Relaxed structures: CuHf on amorphous Al2O3

The learned potential PET-MAD made the oxide and the electrode by melting and quenching. DFT then relaxed the atoms toward forces of 0.1 eV/Å.

A periodic stack of oxide and electrode (Al58Cu36Hf35O87), relaxed in r2SCAN:
216
Lattice="10.5 0 0 0 10.5 0 0 0 27.6107" pbc="T T T"
Al 1.133 0.21 0.036
Al 2.54 5.988 0.028
O 8.896 2.218 0.261
Al 1.659 2.809 0.522
O 0.922 6.473 0.463
O 6.528 6.451 0.481
O 8.928 8.119 0.49
O 4.512 9.953 0.513
O 9.134 5.581 0.637
Al 8.509 9.945 0.601
O 3.451 2.307 0.732
Al 4.792 1.109 0.774
O 0.241 3.744 1.191
Al 5.226 5.517 1.212
O 1.923 9.227 1.166
Al 7.533 7.537 1.4
O 1.095 1.282 1.506
O 3.614 6.167 1.536
O 7.057 9.174 1.641
Al 0.047 5.395 1.824
Al 9.217 2.161 2.022
O 8.635 0.455 2.103
O 5.889 1.247 2.155
O 7.901 3.292 2.623
O 5.88 4.823 2.662
Al 2.135 9.332 2.881
Al 6.991 10.431 2.879
O 1.221 6.02 3.034
O 7.479 6.835 3.028
Al 2.911 6.329 3.134
Al 1.096 1.129 3.281
Al 6.478 2.45 3.3
Al 7.768 4.982 3.294
O 9.509 5.317 3.433
O 2.809 0.349 3.525
O 10.289 2.324 3.455
O 0.526 9.876 3.534
O 2.859 7.985 3.8
O 6.129 9.305 4.15
O 3.47 5.026 4.151
O 7.26 1.165 4.264
O 5.244 3.003 4.414
Al 5.285 4.802 4.363
Al 6.681 7.624 4.376
Al 0.212 5.993 4.544
O 5.368 6.553 4.894
O 7.136 4.662 4.966
O 1.484 1.812 5.114
Al 0.128 2.94 5.083
Al 0.206 9.37 5.184
Al 2.716 0.612 5.303
O 0.551 7.591 5.277
O 0.94 4.551 5.395
Al 2.516 8.068 5.636
Al 5.416 9.937 5.706
Al 2.706 4.774 5.761
O 7.707 7.761 5.793
O 9.324 10.241 5.839
O 4.356 0.869 5.878
Al 7.959 1.247 5.881
O 9.081 2.696 5.883
O 1.833 9.689 5.912
Al 4.999 2.533 6.113
O 4.291 8.644 6.182
O 2.972 6.474 6.35
O 3.884 3.788 6.522
Al 7.928 3.99 6.503
Al 4.712 6.957 6.514
O 6.882 10.375 6.587
Al 8.18 9.229 6.697
O 6.692 2.512 6.776
O 8.962 5.432 6.913
Al 7.82 6.744 7.359
O 5.997 6.594 7.598
O 8.629 8.259 8.023
Hf 6.895 2.747 9.062
Hf 9.127 4.936 9.084
Cu 9.483 2.269 9.245
Hf 6.175 5.833 9.57
Cu 1.419 2.149 9.761
Cu 4.425 3.754 9.833
Hf 1.793 5.007 9.951
Cu 2.856 7.635 9.969
Hf 8.399 7.971 10.03
Cu 7.238 0.204 10.116
Cu 4.891 1.286 10.076
Cu 2.844 10.368 10.137
Hf 10 0.027 10.648
Cu 0.486 7.374 10.57
Hf 5.229 8.82 10.664
Cu 7.774 4.317 11.219
Hf 10.341 3.199 11.667
Cu 9.399 5.968 11.723
Cu 8.113 1.882 11.78
Hf 2.926 3.08 11.825
Hf 4.028 5.994 11.902
Cu 1.614 0.852 11.999
Hf 5.763 3.067 12.165
Hf 2.111 8.78 12.213
Cu 4.383 0.51 12.287
Hf 6.896 6.785 12.502
Cu 9.616 8.457 12.52
Hf 7.261 9.995 12.778
Hf 1.322 5.728 12.896
Cu 4.896 8.803 13.216
Hf 10.001 0.596 13.529
Cu 1.331 2.473 13.936
Hf 8.04 4.031 13.936
Cu 5.075 1.852 14.316
Hf 2.96 0.34 14.505
Hf 9.367 6.737 14.535
Cu 7.594 1.488 14.616
Hf 3.584 4.109 14.62
Cu 5.85 5.538 14.618
Hf 3.407 7.314 14.618
Cu 0.792 8.587 14.572
Cu 0.037 4.238 14.666
Cu 6.6 8.066 14.849
Cu 0.716 0.518 15.874
Hf 8.816 9.364 15.874
Hf 5.89 10.439 15.957
Hf 9.492 2.393 16.346
Cu 1.677 2.945 16.271
Hf 6.122 3.292 16.322
Hf 1.381 5.808 16.339
Cu 4.739 8.282 16.628
Cu 3.875 1.705 16.731
Cu 4.364 5.77 16.706
Cu 9.361 5.084 16.773
Hf 7.194 6.532 16.88
Hf 1.941 8.984 16.893
Cu 7.626 1.167 17.601
Cu 9.99 10.181 18.124
Cu 7.929 3.711 18.215
Hf 3.305 3.941 18.289
Hf 1.623 1.339 18.369
Cu 0.46 3.922 18.378
Hf 10.028 7.418 18.414
Cu 5.771 4.903 18.491
Cu 5.394 7.328 18.651
Hf 7.335 9.303 18.714
Hf 4.255 9.909 18.676
Hf 2.718 6.958 18.818
Cu 9.574 1.988 19.116
Hf 5.621 2.087 19.202
Cu 1.543 9.433 19.439
Al 7.61 6.006 19.748
O 1.015 6.962 19.886
O 4.468 3.836 20.084
O 9.103 7 20.505
O 8.119 4.539 20.745
O 7.69 9.297 20.796
Al 5.014 7.893 20.934
O 6.519 1.996 21.022
O 6.563 6.876 20.988
Al 9.7 3.646 21.084
Al 6.685 0.148 21.444
Al 0.161 6.693 21.427
Al 4.316 4.689 21.628
Al 7.136 3.482 21.774
O 3.954 6.502 21.763
Al 7.942 7.789 21.77
O 0.255 4.909 21.956
O 5.158 9.54 21.97
O 5.909 4.564 22.539
O 1.358 7.546 22.477
O 8.649 2.965 22.592
O 3.041 3.975 22.621
O 7.504 0.37 22.953
O 9.368 7.299 23.021
O 4.806 1.79 23.194
Al 2.93 6.933 23.212
Al 4.493 0.011 23.294
Al 1.42 4.48 23.253
O 6.936 7.516 23.286
Al 6.067 6.003 23.625
O 2.772 0.529 23.675
Al 8.301 1.649 23.737
Al 3.118 2.404 23.672
O 1.357 2.896 24.015
Al 0.375 7.356 24.06
O 1.659 5.964 24.218
O 3.298 8.465 24.214
O 4.445 6.249 24.282
Al 8.219 7.336 24.556
O 0.517 9.114 24.583
Al 2.147 9.759 24.684
O 9.707 1.155 24.756
O 5.328 0.027 24.909
Al 5.418 1.833 24.952
O 7.161 2.19 25.015
O 7.154 5.87 25.077
O 8.203 9.056 25.133
O 3.931 2.832 25.242
Al 0.307 2.483 25.371
Al 4.345 7.577 25.409
Al 9.678 9.986 25.406
O 9.773 6.971 25.533
Al 6.606 9.639 25.769
O 10.049 3.915 25.891
O 5.809 8.142 26.022
O 2.298 9.976 26.411
O 1.213 1.809 26.71
Al 6.643 5.341 26.662
O 3.269 7.392 26.816
Al 7.372 2.101 26.854
Al 4.012 3.326 26.93
O 7.404 0.21 26.971
O 5.532 2.038 26.992
O 7.498 3.922 27.036
O 10.043 10.131 27.141
O 4.998 4.794 27.205
O 2.47 4.282 27.288
Al 9.905 6.905 27.28
Al 9.266 3.937 27.419
Al 3.21 9.029 27.59

A periodic stack of oxide and electrode (Al58Cu36Hf35O87), relaxed in r2SCAN:
216
Lattice="10.5 0 0 0 10.5 0 0 0 27.0164" pbc="T T T"
O 2.051 1.708 0.149
O 6.954 2.657 0.23
Al 8.148 1.356 0.377
O 6.582 7.713 0.584
O 1.876 9.719 0.852
O 10.469 3.251 1.028
Al 1.881 7.933 0.965
O 4.903 3.719 1.146
Al 6.685 4.341 1.14
Al 10.454 9.926 1.123
O 3.837 8.021 1.16
Al 1.185 4.72 1.273
Al 2.187 0.794 1.63
O 8.867 0.468 1.732
O 0.093 8.224 1.679
O 1.975 6.363 1.799
O 10.11 5.396 2.041
Al 9.405 3.816 2.293
O 6.207 5.691 2.314
Al 6.87 7.305 2.351
O 0.697 0.565 2.507
Al 3.876 3.342 2.546
O 7.663 3.817 2.507
O 2.321 4.097 2.519
O 3.487 1.548 2.735
Al 10.126 6.968 2.805
Al 4.106 8.088 2.906
O 8.409 7.345 3.218
O 5.834 8.468 3.202
Al 9.683 1.011 3.27
Al 2.275 5.652 3.528
O 9.681 2.76 3.679
O 3.363 9.447 3.779
Al 6.485 4.575 3.869
O 3.755 6.648 3.922
O 4.738 3.892 4.019
O 0.869 6.666 4.061
Al 3.929 0.61 4.174
O 9.1 0.126 4.579
O 5.685 0.505 4.662
Al 6.063 9.261 4.82
O 8.967 5.307 4.906
O 6.477 6.136 4.895
O 7.16 3.252 5.025
O 2.2 4.503 4.998
Al 8.906 3.598 5.088
Al 8.184 6.915 5.06
Al 4.845 6.609 5.396
O 7.457 8.679 5.639
Al 0.687 7.093 5.742
O 9.646 7.863 5.7
O 4.753 8.373 5.704
Al 3.118 9.151 5.685
O 3.14 0.437 5.768
Al 6.347 1.873 5.783
Al 3.732 3.874 5.788
Al 9.086 9.554 5.902
O 4.723 2.438 6.285
O 10.039 3.051 6.337
Al 1.02 4.116 6.318
O 1.904 8.161 6.278
O 4.319 5.4 6.564
O 0.762 5.762 6.925
O 7.533 1.305 6.96
O 2.392 3.271 7.094
O 9.934 10.481 7.196
Al 3.77 1.206 7.353
Al 9.331 1.743 7.537
Cu 6.99 8.491 7.827
Cu 4.865 9.682 8.264
Cu 7.11 6.154 8.608
Hf 4.451 5.652 8.693
Hf 1.081 6.651 8.784
Hf 6.977 0.732 9.04
Hf 1.93 2.767 9.022
Cu 7.25 3.629 8.989
Cu 8.996 7.818 9.082
Hf 0.321 10.115 9.066
Cu 3.053 8.419 9.465
Cu 9.095 5.367 9.659
Hf 3.726 0.526 10.147
Hf 5.915 8.09 10.114
Hf 9.48 2.719 10.227
Cu 4.101 3.627 10.485
Cu 0.804 4.734 10.611
Cu 8.521 9.66 10.581
Cu 6.054 2.3 10.876
Hf 6.515 5.115 11.006
Hf 3.099 6.527 11.261
Hf 10.264 7.203 11.368
Cu 0.182 0.616 11.505
Cu 1.594 9.104 11.453
Cu 8.228 1.287 11.949
Hf 1.884 2.563 11.886
Cu 7.769 7.537 12.131
Cu 9.046 4.826 12.157
Cu 3.828 9.219 12.39
Hf 6.296 10.139 12.356
Cu 4.279 1.722 12.572
Cu 5.445 7.142 12.62
Hf 4.339 4.584 13.21
Hf 9.313 9.491 13.168
Hf 6.669 2.866 13.399
Hf 1.441 5.234 13.385
Hf 9.938 2.607 13.534
Cu 7.056 5.525 13.625
Cu 1.132 7.928 13.833
Hf 1.521 0.172 13.955
Hf 9.402 6.395 14.348
Hf 3.777 7.486 14.62
Hf 4.543 0.338 14.732
Hf 2.437 2.786 14.806
Hf 7.009 8.333 14.767
Hf 7.668 0.731 15.077
Cu 8.266 3.869 15.369
Cu 0.125 4.363 15.648
Cu 3.61 4.948 15.812
Cu 5.134 2.839 15.887
Cu 2.119 9.055 15.94
Hf 9.844 8.991 16.141
Hf 6.138 5.55 16.152
Hf 10.239 1.837 16.465
Hf 1.538 6.376 16.573
Cu 8.597 6.691 16.838
Cu 4.426 9.068 16.865
Hf 2.709 1.045 17.05
Cu 5.797 0.54 17.098
Cu 1.822 3.67 17.387
Cu 8.263 0.234 17.62
Cu 4.153 6.751 17.604
Hf 7.274 2.833 17.67
Hf 6.844 8.523 17.907
Cu 0.093 10.25 18.232
Hf 9.862 4.729 18.272
Hf 4.281 4.116 18.369
Cu 10.435 7.488 18.375
Cu 7.167 5.606 18.526
Hf 2.274 8.803 18.597
Cu 2.014 5.863 18.969
O 4.604 2.117 19.569
O 7.325 2.36 19.673
Al 3.307 0.682 19.796
O 7.414 8.698 19.88
O 10.104 3.754 20.12
Al 8.558 10.063 20.207
Al 6.043 1.26 20.512
Al 8.88 2.522 20.511
O 4.379 4.511 20.506
O 2.259 9.677 20.455
O 9.842 1.049 20.607
O 2.39 2.132 20.734
Al 7.209 7.138 20.678
O 4.745 10.414 20.714
Al 0.623 10.313 20.861
Al 1.171 3.468 20.974
O 5.343 7.415 21.069
Al 4.012 2.893 21.185
O 9.79 9.147 21.307
O 7.432 0.424 21.437
O 6.952 5.416 21.415
Al 5.211 5.704 21.429
O 1.891 4.968 21.519
Al 4.613 8.927 21.642
O 5.526 2.231 21.977
O 8.245 2.942 22.165
O 7.852 7.595 22.353
O 1.067 0.144 22.614
O 0.5 3.063 22.638
Al 7.952 4.625 22.608
Al 9.313 8.476 22.834
O 3.207 8.714 22.811
Al 7.692 1.402 22.93
O 3.537 3.241 22.915
Al 2.962 4.884 22.875
O 4.58 5.659 23.117
O 5.563 9.198 23.168
O 9.404 5.329 23.348
Al 0.383 1.527 23.459
Al 1.672 9.253 23.479
Al 4.909 2.323 23.693
Al 6.884 8.223 23.708
O 9.223 0.962 23.809
Al 0.353 4.436 23.756
O 0.289 8.192 23.834
O 4.018 0.856 24.235
O 7.143 4.672 24.191
O 1.878 5.314 24.199
O 8.321 9.123 24.244
Al 4.068 9.539 24.189
O 6.476 1.402 24.254
Al 5.483 5.36 24.696
O 1.328 1.855 24.893
O 6.463 7.032 24.967
O 2.404 9.73 25.015
O 4.964 3.618 25.154
Al 8.662 4.958 25.183
O 10.07 3.889 25.295
Al 8.963 -0.001 25.36
Al 5.85 0.341 25.63
Al 2.725 0.954 25.633
Al 0.006 7.871 25.604
O 9.163 6.709 25.745
O 5.027 9.207 25.688
Al 2.451 5.773 25.841
O 4.212 6.279 25.898
O 1.515 7.251 26.308
O 7.426 0.089 26.356
O 9.6 1.422 26.389
Al 0.517 2.651 26.413
Al 7.54 6.912 26.386
O 10.01 9.385 26.366
O 4.601 1.188 26.592
Al 5.224 2.789 26.705
O 1.827 4.422 26.702
O 7.462 5.185 26.753
Al 4.893 7.784 26.762

A periodic stack of oxide and electrode (Al58Cu36Hf35O87), relaxed in r2SCAN:
216
Lattice="10.5 0 0 0 10.5 0 0 0 27.6532" pbc="T T T"
O 8.541 8.366 0.14
O 0.232 10.434 0.17
O 6.237 0.08 0.512
O 5.934 7.447 0.53
O 8.39 1.843 0.57
Al 6.797 5.953 0.833
Al 6.853 8.91 0.828
Al 9.672 7.201 0.963
Al 9.883 1.083 1.066
Al 3.886 6.162 1.319
Al 2.498 1.462 1.537
Al 2.178 8.669 1.561
O 5.408 5.136 1.652
O 8.26 6.414 1.827
Al 7.282 0.946 1.9
O 0.705 7.582 1.875
O 0.757 1.798 2.026
O 3.382 2.728 2.237
O 2.532 5.356 2.182
O 3.583 7.727 2.288
O 2.535 10.299 2.291
O 7.036 9.54 2.526
O 9.025 0.676 2.617
O 6.368 2.257 2.562
Al 5.757 3.827 2.942
Al 1.252 6.186 3.14
Al 2.851 3.948 3.282
O 10.12 5.524 3.515
Al 8.397 5.937 3.525
Al 10.375 1.281 3.552
O 7.182 4.62 3.838
Al 2.493 0.139 4.051
O 4.409 4.368 4.061
Al 6.986 8.877 4.133
Al 3.785 7.798 4.153
O 1.951 7.358 4.311
O 8.196 7.544 4.333
O 1.671 4.621 4.39
O 0.742 10.443 4.421
O 9.974 2.642 4.545
O 5.596 7.814 4.501
O 2.74 1.734 4.644
O 3.585 9.495 4.814
Al 0.018 4.338 4.924
O 7.015 10.16 5.491
O 5.444 2.434 5.634
Al 7.323 4.316 5.632
Al 4.26 4.939 5.726
O 8.852 5.336 5.656
O 3.818 6.686 5.806
Al 3.744 2.187 5.962
Al 8.819 7.122 5.97
Al 1.576 7.361 6.05
O 10.313 8.045 5.971
Al 6.724 1.395 6.109
Al 0.33 9.771 6.067
O 7.954 2.707 6.237
O 5.953 5.334 6.216
Al 5.607 7.154 6.238
Al 9.715 2.261 6.332
O 0.303 3.615 6.631
O 3.229 3.804 6.623
Al 3.597 9.624 6.636
O 9.934 0.597 6.692
O 1.919 9.036 6.715
O 7.358 7.67 6.854
O 3.72 0.814 7.116
O 5.069 8.723 7.099
O 1.296 6.029 7.153
Al 6.762 9.443 7.239
Al 1.669 4.229 7.62
O 6.416 0.733 7.751
Hf 4.577 1.184 9.041
Hf 0.494 6.595 9.036
Hf 8.087 7.777 9.138
Cu 3.519 6.278 9.302
Cu 3.47 3.795 9.433
Cu 2.533 8.639 9.414
Hf 7.705 0.265 9.514
Cu 6.194 5.798 9.6
Cu 2.031 1.742 9.675
Cu 10.089 1.854 9.903
Hf 5.307 8.409 9.924
Cu 8.758 5.335 10.029
Cu 5.73 3.389 10.091
Hf 0.026 9.656 10.2
Cu 8.082 3.068 10.492
Hf 1.106 4.074 10.667
Cu 4.482 5.328 11.325
Hf 2.241 7.128 11.497
Cu 9.839 7.182 11.462
Hf 3.311 10.136 11.509
Hf 6.084 1.087 11.619
Cu 1.193 1.249 11.814
Cu 6.968 6.338 11.879
Hf 3.697 2.781 12.013
Hf 7.811 8.958 12.037
Hf 9.016 1.336 12.305
Cu 6.517 3.782 12.351
Cu 4.857 7.748 12.362
Hf 9.273 4.741 12.571
Cu 2.308 5.021 13.083
Hf 0.282 9.425 13.272
Cu 5.434 9.855 13.639
Cu 0.611 6.683 13.675
Hf 0.873 2.922 13.777
Cu 2.558 0.721 13.95
Cu 8.73 7.197 13.858
Hf 4.737 5.378 13.983
Cu 7.328 5.171 14.19
Hf 3.076 8.353 14.215
Hf 5.721 2.054 14.344
Cu 6.375 7.577 14.259
Cu 3.228 3.258 14.841
Hf 7.936 10.303 14.932
Cu 10.33 0.843 15.132
Hf 8.556 2.839 15.099
Cu 9.828 5.22 15.363
Hf 2.008 5.698 15.854
Hf 10.01 7.973 16.027
Cu 6.235 4.094 16.161
Hf 3.784 0.922 16.32
Hf 5.665 8.973 16.395
Cu 4.929 6.192 16.535
Hf 7.56 6.382 16.481
Hf 1.448 9.93 16.586
Hf 0.784 3.038 16.769
Cu 3.352 8.036 16.757
Hf 6.557 1.672 17.229
Hf 3.916 3.663 17.481
Cu 8.042 8.924 17.718
Cu 8.563 3.561 17.829
Hf 9.363 0.829 17.894
Cu 1.503 7.396 18.022
Cu 2.199 1.521 18.301
Cu 1.731 4.887 18.354
Hf 9.844 5.853 18.433
Cu 10.329 8.883 18.539
Cu 6.109 7.444 18.579
Cu 6.161 10.015 18.707
Hf 3.425 9.639 18.889
Hf 6.434 4.758 19.049
Hf 3.759 6.46 19.042
O 9.489 0.769 20.098
Al 8.372 9.668 20.223
Al 8.025 1.975 20.294
O 6.523 3.059 20.445
O 9.591 6.066 20.529
O 10.168 8.993 20.652
O 2.42 10.051 20.83
O 6.88 5.531 20.971
O 7.251 0.374 21.08
O 4.615 1.055 21.11
O 3.349 6.262 21.064
Al 0.561 10.474 21.148
O 1.162 1.725 21.234
Al 6.317 7.284 21.189
O 9.092 3.201 21.346
Al 8.469 4.877 21.303
Al 3.207 8.235 21.266
O 7.898 8.196 21.34
O 5.02 8.688 21.333
O 3.458 3.291 21.433
Al 2.892 1.371 21.51
Al 5.157 2.715 21.469
Al 9.579 7.579 21.483
Al 5.7 10.288 21.725
Al 2.837 4.849 22.019
Al 0.226 2.965 22.056
O 1.031 4.615 22.337
O 0.098 7.346 22.947
O 0.604 10.099 22.928
O 8.675 5.473 22.986
O 2.842 7.984 22.981
O 5.992 6.993 23.057
O 5.406 2.657 23.217
O 2.937 1.177 23.288
Al 10.442 5.656 23.391
O 5.47 10.367 23.444
O 3.784 5.245 23.541
O 0.255 2.39 23.709
Al 4.243 7.021 23.659
Al 7.238 6.059 24.03
Al 1.176 8.493 23.972
Al 1.366 0.791 24.072
Al 4.513 1.31 24.165
Al 4.906 3.994 24.319
O 6.28 4.872 24.779
O 0.088 5.051 25.01
Al 5.618 9.442 24.963
O 1.959 9.789 25.006
O 3.901 2.815 25.182
O 4.505 7.989 25.18
O 1.85 7.062 25.277
Al 0.258 3.156 25.358
O 8.331 6.627 25.359
O 10.251 8.789 25.514
O 7.189 9.133 25.491
O 4.803 0.335 25.7
O 1.249 1.619 25.74
Al 8.616 8.332 25.952
O 9.153 3.401 26.103
Al 9.081 5.247 26.281
Al 3.135 7.754 26.299
Al 2.665 2.517 26.364
Al 1.41 5.718 26.422
O 1.641 3.942 26.51
Al 0.975 9.7 26.479
O 6.106 2.559 26.865
Al 7.705 3.058 27.132
Al 5.189 1.161 27.206
O 10.322 6.094 27.344
O 3.107 6.293 27.346
O 7.697 4.856 27.444
O 2.329 8.854 27.451
O 3.372 1.492 27.624

A periodic stack of oxide and electrode (Al58Cu36Hf35O87), relaxed in r2SCAN:
216
Lattice="10.5 0 0 0 10.5 0 0 0 26.5961" pbc="T T T"
Al 7.369 6.953 0.093
O 7.791 0.429 0.196
Al 4.463 5.158 0.165
O 5.619 6.423 0.392
O 4.928 3.403 0.527
O 4.204 0.716 0.845
O 2.811 5.489 0.786
O 6.709 8.607 0.885
Al 0.481 2.116 1.033
Al 1.892 7.489 1.044
O 3.474 8.485 0.979
Al 2.567 10.137 1.096
O 0.341 6.296 1.151
O 1.07 3.717 1.268
Al 6.523 3.247 1.399
Al 5.098 7.986 1.537
O 1.145 9.099 1.74
Al 8.165 0.758 1.845
O 1.797 1.165 1.792
O 8.224 6.857 1.779
O 6.628 1.618 2.218
O 9.584 1.804 2.16
Al 1.657 5.111 2.284
O 8.749 9.688 2.325
Al 5.103 0.72 2.376
Al 9.726 6.288 2.532
Al 7.557 8.353 2.525
O 6.714 4.467 2.561
O 5.286 9.53 2.692
O 2.242 6.842 2.834
Al 2.479 2.279 3.004
Al 10.376 9.237 2.978
O 2.899 4.007 3.065
O 5.721 7.153 3.053
O 3.992 1.497 3.497
O 0.165 5.097 3.504
O 9.808 7.684 3.624
Al 10.066 1.548 3.849
Al 6.35 5.618 3.808
O 1.143 2.249 4.158
O 7.363 8.588 4.32
O 0.004 10.386 4.272
Al 5.563 8.914 4.359
Al 2.603 7.326 4.513
O 8.547 1.359 4.709
Al 3.445 4.44 4.666
O 5.098 4.909 4.907
O 7.681 6.029 4.992
O 4.008 8.341 5.004
O 5.685 0.099 5.057
Al 8.701 7.587 5.106
O 2.312 5.669 5.184
Al 4.356 1.389 5.314
Al 0.586 5.147 5.275
Al 7.04 1.139 5.623
O 3.307 2.965 5.61
O 1.61 8.237 5.635
O 5.846 2.415 5.781
Al 9.539 0.091 5.935
Al 1.693 2.092 5.901
O 2.869 0.545 5.955
O 9.974 6.343 6
O 9.477 8.827 6.194
O 0.684 3.702 6.278
Al 5.387 3.975 6.523
Al 2.942 9.255 6.482
O 0.201 1.287 6.634
O 8 0.429 6.926
Hf 8.252 5.366 7.048
Al 0.362 7.913 6.957
O 8.54 3.383 7.223
Al 10.262 2.841 7.634
O 1.399 9.387 7.824
Hf 5.309 7.812 8.253
Cu 8.268 7.855 8.292
Cu 5.892 5.09 8.443
Cu 4.624 10.396 8.475
Cu 4.714 2.471 8.758
Hf 7.432 10.354 8.786
Hf 3.248 4.745 8.893
Hf 1.853 0.546 8.996
Cu 10.377 6.557 9.007
Hf 7.575 2.986 9.125
Hf 2.309 7.904 9.127
Cu 1.338 3.072 9.608
Cu 9.788 4.352 9.823
Cu 9.929 1.526 9.915
Hf 7.635 6.172 10.129
Hf 9.821 8.807 10.447
Cu 5.891 1.286 10.509
Cu 6.505 8.751 10.527
Cu 5.462 3.995 10.66
Cu 1.553 5.429 10.712
Hf 4.584 6.759 10.772
Hf 3.884 9.711 10.881
Hf 3.316 2.277 11.215
Cu 8.032 3.833 11.598
Cu 9.821 6.136 11.6
Hf 8.287 0.866 11.777
Hf 1.208 0.368 12.128
Hf 0.262 3.302 12.245
Hf 1.992 7.697 12.157
Cu 6.25 5.391 12.548
Cu 5.945 10.263 12.466
Hf 3.452 4.831 12.618
Hf 7.752 8.257 12.75
Hf 5.763 2.581 13.092
Cu 9.761 9.788 13.437
Cu 0.948 5.497 13.453
Cu 10.18 7.518 13.549
Cu 8.33 2.797 13.774
Hf 4.783 7.401 13.763
Hf 8.459 5.437 13.965
Hf 3.718 10.139 13.968
Hf 2.701 2.462 14.263
Hf 7.215 0.06 14.816
Cu 1.812 7.892 14.766
Hf 10.219 1.475 14.896
Cu 10.438 4.004 15.215
Hf 5.514 5.075 15.345
Cu 7.042 7.537 15.4
Cu 1.472 10.167 15.367
Hf 2.566 5.339 15.494
Cu 5.056 1.415 15.598
Cu 0.085 6.349 15.677
Hf 9.601 8.706 15.964
Hf 7.294 2.989 16.154
Cu 5.34 9.465 16.204
Cu 3.678 7.859 16.277
Cu 1.666 2.574 16.766
Cu 8.628 0.677 16.948
Hf 8.533 5.683 17.157
Cu 9.736 2.908 17.297
Hf 3.227 0.126 17.416
Cu 0.417 0.471 17.39
Hf 4.287 3.093 17.384
Cu 7.445 9.012 17.368
Cu 1.003 4.813 17.502
Hf 1.504 7.578 17.646
Cu 3.569 5.768 17.822
Cu 5.998 5.048 17.875
Hf 6.361 0.781 18.098
Hf 5.416 7.661 18.295
Al 8.957 7.923 18.905
O 8.781 6.04 19.15
O 2.57 0.142 19.42
O 10.237 0.474 19.424
O 1.087 8.107 19.602
Al 1.007 9.899 19.843
O 7.391 1.459 19.872
Al 3.437 1.624 20.052
Al 9.152 1.515 20.243
O 4.825 2.907 20.286
O 5.718 7.646 20.334
Al 9.065 4.841 20.447
O 9.898 3.164 20.451
O 8.646 8.512 20.502
O 2.429 3.056 20.684
O 0.488 5.568 20.683
Al 6.489 2.686 20.769
O 7.401 4.144 20.866
Al 1.831 6.995 20.867
Al 0.949 3.872 21.04
O 3.129 5.763 21.043
Al 3.886 4.157 21.209
O 3.286 8.229 21.185
Al 7.151 8.251 21.27
Al 4.497 6.916 21.559
O 1.175 10.128 21.606
O 3.741 0.788 21.783
O 5.329 5.242 21.838
O 9.004 0.798 21.978
Al 2.888 9.712 21.999
O 8.916 5.413 22.152
Al 7.128 5.306 22.309
O 6.274 1.842 22.383
O 1.178 7.315 22.487
O 6.593 9.453 22.498
O 7.082 7.066 22.56
Al 0.015 0.263 22.737
Al 10.486 5.976 22.666
Al 7.389 0.5 22.768
O 0.735 4.258 22.782
O 4.025 3.521 22.925
Al 4.556 1.856 22.974
O 4.708 6.978 23.456
O 0.714 1.631 23.721
Al 4.768 5.078 23.698
O 2.77 9.281 23.698
Al 6.181 8.034 23.816
O 6.595 4.731 24.048
Al 0.193 3.316 24.125
Al 1.044 8.077 24.147
O 10.162 6.797 24.226
O 0.169 9.707 24.181
O 7.716 0.464 24.478
O 8.963 3.081 24.484
O 4.361 1.241 24.652
Al 3.779 9.998 24.915
O 5.375 9.311 25.039
Al 0.91 0.545 25.142
Al 7.871 4.295 25.211
O 3.79 4.845 25.186
O 7.433 8.006 25.183
O 0.61 4.559 25.385
Al 8.438 1.661 25.617
Al 7.006 9.657 25.801
Al 10.398 6.184 25.858
O 1.347 7.488 25.86
O 2.305 10.351 25.946
O 2.375 2.548 25.988
O 8.546 5.686 26.061
O 10.241 1.397 26.188
Al 4.012 2.053 26.242
Al 2.091 4.243 26.242
O 7.533 3.069 26.508
